Relaxed surfaces of MgGeAl6P8 (Pm)

Miller indices refer to the conventional cell with roughly a = 6.4 Å, b = 7.8 Å, c = 6.7 Å, beta = 90.0°. A slab's termination, or an adsorbate's site, needn't be the most stable one. Unless it was free, the lattice is the bulk crystal's, which may come from another functional.

A (001) slab (12 Al, 2 Ge, 2 Mg and 16 P atoms), relaxed in r2SCAN with the first 16 atoms held:
32
Lattice="6.3745 0 0 0 7.826 0 0 0 25.6341" pbc="T T F"
P 3.987 1.962 10.605
Al 6.363 1.978 10.583
Al 6.363 5.848 10.583
P 3.987 5.864 10.605
P 0.82 0 11.506
Al 3.158 0 11.701
Al 3.222 3.913 11.708
P 0.806 3.913 11.764
Mg 6.364 0 13.87
P 3.854 0 13.951
Ge 0.033 3.913 13.983
P 4.032 3.913 13.959
Al 3.194 1.954 15.074
P 0.813 2.053 15.085
P 0.813 5.773 15.085
Al 3.194 5.872 15.074
P 3.619 0 7.012
P 3.999 3.913 7.228
Mg 6.01 0 7.426
Ge 6.118 3.913 7.828
Al 3.266 1.891 8.308
P 0.837 2.021 8.343
P 0.837 5.805 8.343
Al 3.266 5.935 8.308
P 4.023 1.983 17.332
P 4.023 5.843 17.332
Al 0.087 2.037 17.37
Al 0.087 5.789 17.37
Al 2.888 0 17.859
Al 2.818 3.913 17.923
P 0.715 0 18.403
P 0.695 3.913 18.671

A (001) slab (12 Al, 2 Ge, 2 Mg and 16 P atoms), relaxed in r2SCAN with the first 16 atoms held:
32
Lattice="6.3745 0 0 0 7.826 0 0 0 25.5317" pbc="T T F"
Mg 6.364 0 10.447
P 3.854 0 10.528
P 4.032 3.913 10.536
Ge 0.033 3.913 10.56
Al 3.194 1.954 11.651
P 0.813 2.053 11.662
P 0.813 5.773 11.662
Al 3.194 5.872 11.651
P 3.989 1.962 13.892
Al 6.366 1.978 13.87
Al 6.366 5.848 13.87
P 3.989 5.864 13.892
P 0.822 0 14.793
Al 3.161 0 14.988
Al 3.225 3.913 14.995
P 0.808 3.913 15.051
P 3.885 1.968 7.047
P 3.885 5.858 7.047
Al 6.048 1.934 7.638
Al 6.048 5.892 7.638
P 0.86 0 8.006
Al 3.248 0 8.219
Al 3.307 3.913 8.225
P 0.829 3.913 8.325
Mg 0.076 0 17.223
P 3.898 0 17.269
P 4.048 3.913 17.257
Ge 0.12 3.913 17.35
Al 2.827 1.971 17.854
Al 2.827 5.855 17.854
P 0.694 2.055 18.562
P 0.694 5.771 18.562

A (011) slab (18 Al, 3 Ge, 3 Mg and 24 P atoms), relaxed in r2SCAN with the first 18 atoms held:
48
Lattice="6.3745 0 0 0.0022 10.3088 0 0 0 28.7581" pbc="T T F"
P 3.854 0.765 11.41
Al 3.225 6.643 12.254
P 0.808 6.679 12.297
P 3.989 4.444 12.687
Al 6.366 4.442 12.66
Al 3.194 0.012 13.535
P 0.816 10.253 13.607
Ge 0.035 8.124 13.981
P 4.035 8.108 13.963
P 0.822 3.541 14.648
Al 3.161 3.668 14.796
Al 6.366 1.439 15.235
P 3.989 1.465 15.241
P 0.816 7.429 16.028
Al 3.196 7.347 16.085
Mg 6.367 5.08 16.442
P 3.857 5.132 16.504
Al 3.225 0.702 17.348
P 0.763 2.353 7.116
P 3.947 10.262 7.471
Al 2.966 1.985 7.737
Al 6.123 0.439 8.002
P 0.721 5.965 8.276
Ge 0.1 3.799 8.828
P 4.056 3.741 8.859
Al 2.908 5.777 8.942
P 0.825 9.445 9.532
Al 3.176 9.651 9.645
Al 0.017 7.315 10.109
P 3.996 7.432 10.123
P 0.806 3.092 10.903
Al 3.19 2.976 11.037
Mg 0.008 0.717 11.384
P 0.805 0.772 17.378
P 3.983 8.81 17.771
Al 6.362 8.855 17.751
P 0.826 4.283 18.681
Al 3.214 4.441 18.709
P 4.021 2.179 19.051
Ge 0.038 2.157 19.174
P 0.841 7.957 19.741
Al 6.072 5.959 19.81
Al 3.23 7.996 19.976
P 3.923 5.787 20.469
Al 2.931 0.932 20.793
P 0.782 1.607 21.245
Mg 6.121 9.647 21.279
P 3.729 9.384 21.787

A (021) slab (24 Al, 4 Ge, 4 Mg and 32 P atoms), relaxed in r2SCAN with the first 32 atoms held:
64
Lattice="6.3745 0 0 0.0045 15.5353 0 0 0 25.7088" pbc="T T F"
P 0.822 4.699 10.54
Al 3.194 1.001 10.646
Al 3.161 4.868 10.639
P 0.816 8.825 10.57
Al 3.196 8.766 10.65
Al 3.227 12.641 10.642
P 0.813 0.96 10.737
P 0.811 12.69 10.67
Mg 6.367 6.741 11.731
Al 6.368 10.695 11.747
P 3.989 2.933 11.781
Al 6.366 2.906 11.784
P 3.857 6.812 11.772
P 3.992 10.706 11.772
Ge 0.037 14.607 11.788
P 4.037 14.586 11.776
P 0.824 10.495 13.92
P 0.818 14.621 13.95
Al 3.225 2.902 14.022
Al 3.196 6.797 14.026
Al 3.163 10.664 14.019
Al 3.198 14.563 14.03
P 0.808 2.951 14.051
P 0.816 6.757 14.117
Al 6.366 0.956 15.128
Mg 6.369 12.538 15.112
P 3.989 0.967 15.153
P 4.035 4.847 15.156
Ge 0.035 4.868 15.169
P 3.992 8.729 15.161
Al 6.368 8.702 15.164
P 3.859 12.608 15.152
P 0.701 3.093 6.839
P 0.694 14.435 6.956
P 0.72 6.869 7.184
P 0.711 10.689 7.172
Al 2.734 2.968 7.728
Al 2.907 6.782 7.821
Al 2.898 10.731 7.822
Al 2.76 14.603 7.753
Mg 0.064 1.032 8.176
Al 0.097 4.801 8.28
Al 0.089 12.692 8.329
P 3.867 1.017 8.378
P 4.032 4.845 8.388
Ge 0.121 8.78 8.36
P 4.064 8.764 8.378
P 4.019 12.681 8.392
P 0.837 0.799 17.314
P 0.839 4.88 17.363
P 0.849 8.75 17.445
Al 3.313 8.656 17.434
Al 3.292 12.665 17.44
Al 3.231 0.97 17.473
Al 3.279 4.769 17.485
P 0.87 12.553 17.636
Al 6.03 6.778 17.985
Ge 6.105 10.672 18.014
Al 6.012 14.513 18.013
Mg 6.059 2.808 18.282
P 3.975 10.65 18.568
P 3.674 2.874 18.74
P 3.895 6.759 18.665
P 3.876 14.548 18.686

A (012) slab (24 Al, 4 Ge, 4 Mg and 32 P atoms), relaxed in r2SCAN with the first 24 atoms held:
64
Lattice="6.3745 0 0 0.0022 17.0297 0 0 0 26.1209" pbc="T T F"
P 3.987 0.947 11.013
Al 6.363 0.954 10.987
P 0.806 3.198 11.31
Al 3.222 3.175 11.258
Mg 6.364 7.624 11.703
P 3.854 7.656 11.778
Al 3.194 9.895 12.04
P 0.813 9.99 12.011
Al 6.366 14.348 12.545
P 3.989 14.371 12.559
P 0.822 16.529 12.614
Al 3.161 16.606 12.794
Ge 0.033 4.072 13.349
P 4.032 4.063 13.327
P 0.813 6.216 13.629
Al 3.194 6.302 13.58
P 3.989 10.784 14.097
Al 6.366 10.79 14.07
Al 3.225 13.012 14.342
P 0.808 13.034 14.393
Mg 6.364 0.431 14.787
P 3.854 0.463 14.862
Al 3.194 2.702 15.124
P 0.813 2.797 15.095
P 4.05 1.339 7.098
P 0.776 3.695 7.308
Ge 6.186 1.708 7.708
P 3.952 8.079 7.774
Al 2.992 3.228 7.89
P 0.791 10.471 8.166
Al 6.133 8.395 8.398
P 3.659 14.747 8.453
Al 3.016 9.975 8.639
P 0.858 0.121 8.887
Mg 6.058 14.897 8.853
Al 3.298 16.971 8.942
Al 0.004 4.515 9.445
P 3.992 4.579 9.477
P 0.839 6.689 9.477
Al 3.189 6.851 9.662
Ge 0.057 11.256 10.246
P 4.043 11.311 10.254
Al 3.2 13.598 10.425
P 0.805 13.42 10.52
P 4.008 7.2 15.624
Al 0.035 7.101 15.719
P 0.809 9.326 15.708
Al 3.16 9.446 15.971
P 4.035 13.884 16.425
Ge 0.055 13.836 16.522
P 0.833 16.025 16.699
Al 3.223 16.136 16.722
Al 2.86 5.676 16.961
P 4.03 3.648 17.165
Al 0.087 3.754 17.186
P 0.727 5.963 17.653
Mg 6.162 10.501 17.69
Al 2.941 12.192 17.729
P 3.755 10.123 18.116
Al 6.134 0.362 18.239
P 0.788 12.696 18.348
Al 2.969 1.934 18.385
P 3.963 16.945 18.81
P 0.781 2.302 18.916

A (023) slab (36 Al, 6 Ge, 6 Mg and 48 P atoms), relaxed in r2SCAN with the first 32 atoms held:
96
Lattice="6.3745 0 0 0.0045 27.0429 0 0 0 24.2717" pbc="T T F"
P 0.824 19.618 11.044
P 3.989 3.955 11.23
Al 6.366 3.959 11.203
Al 3.225 6.197 11.219
P 3.857 10.707 11.225
Mg 6.367 10.667 11.155
Al 3.196 12.961 11.23
P 0.816 13.052 11.19
Al 6.368 17.443 11.224
P 3.992 17.468 11.235
Al 3.163 19.715 11.213
P 4.037 24.233 11.232
Al 3.198 26.487 11.228
P 0.808 6.225 11.268
Ge 0.037 24.245 11.253
P 0.818 26.406 11.286
P 0.822 2.699 12.986
Al 6.368 14.083 13.145
Mg 6.369 20.791 13.096
P 0.818 23.177 13.132
P 3.989 0.55 13.177
Al 6.366 0.525 13.166
Al 3.161 2.796 13.155
Ge 0.035 7.326 13.195
P 4.035 7.314 13.174
P 0.816 9.487 13.228
Al 3.196 9.568 13.17
P 3.992 14.08 13.172
P 0.811 16.349 13.21
Al 3.227 16.321 13.161
P 3.859 20.832 13.167
Al 3.198 23.086 13.172
P 0.772 26.413 6.938
P 0.777 20.141 7.044
P 0.771 6.267 7.232
P 3.95 10.679 7.207
P 3.716 17.413 7.16
P 4.052 3.916 7.287
P 0.794 13.1 7.325
P 3.978 24.089 7.261
Mg 6.122 17.915 7.496
Al 2.827 19.445 7.729
Al 6.189 24.515 7.724
Al 2.867 26.041 7.72
Al 6.129 11.08 7.787
Al 3.018 12.677 7.844
Ge 6.2 4.33 7.85
Al 2.994 5.891 7.851
P 0.836 9.487 9.048
Mg 6.37 0.427 9.068
Al 0.045 20.785 9.132
P 3.836 0.542 9.241
P 0.828 2.877 9.232
Al 3.185 9.682 9.212
Al 3.198 16.465 9.19
Al 3.264 23.057 9.237
Al 3.239 2.804 9.264
Al 6.373 7.336 9.261
P 3.988 7.392 9.295
Ge 0.064 14.159 9.29
P 4.046 14.166 9.31
P 0.79 16.34 9.283
P 4.014 20.823 9.286
P 0.822 23.102 9.357
P 0.818 12.84 14.956
Mg 0.017 3.841 15.125
P 3.863 3.958 15.103
P 0.801 6.251 15.118
P 4.001 10.704 15.097
P 4.038 17.42 15.141
Al 0.018 24.144 15.135
P 4.004 24.213 15.128
P 0.834 26.444 15.14
Al 3.261 26.452 15.13
Al 3.206 6.244 15.185
Al 0.027 10.659 15.185
Al 3.173 12.985 15.182
Ge 0.057 17.381 15.224
P 0.836 19.585 15.176
Al 3.228 19.69 15.157
Ge 6.221 0.867 16.599
Al 2.963 2.45 16.582
Al 6.126 7.787 16.588
Al 2.918 9.266 16.581
Al 2.938 15.9 16.628
Al 6.138 21.065 16.581
Al 2.976 22.648 16.555
Mg 6.15 14.234 16.784
P 4.052 0.472 17.118
P 3.952 7.277 17.148
P 0.784 23.084 17.071
P 0.761 9.72 17.241
P 3.749 13.882 17.249
P 0.787 16.478 17.184
P 3.959 20.691 17.182
P 0.792 2.708 17.361
